Relaxed crystal structures

CsMoN2 (Fd-3m), relaxed in r2SCAN:
{"group": "Fd-3m", "origin": 2, "cell": {"a": 8.693}, "sites": [["Mo", "8a", 0.125, 0.125, 0.125], ["Cs", "8b", 0.375, 0.375, 0.375], ["N", "16c", 0, 0, 0]]}

RbWN2 (Fd-3m), relaxed in PBEsol:
{"group": "Fd-3m", "origin": 2, "cell": {"a": 8.672}, "sites": [["W", "8a", 0.125, 0.125, 0.125], ["Rb", "8b", 0.375, 0.375, 0.375], ["N", "16c", 0, 0, 0]]}

ScNbN2 (R-3m), relaxed in r2SCAN:
{"group": "R-3m", "cell": {"a": 3.064, "c": 32.018}, "sites": [["Nb", "6c", 0, 0, 0.3767], ["Sc", "6c", 0, 0, 0.7923], ["N", "3a", 0, 0, 0], ["N", "3b", 0, 0, 0.5], ["N", "6c", 0, 0, 0.0845]]}
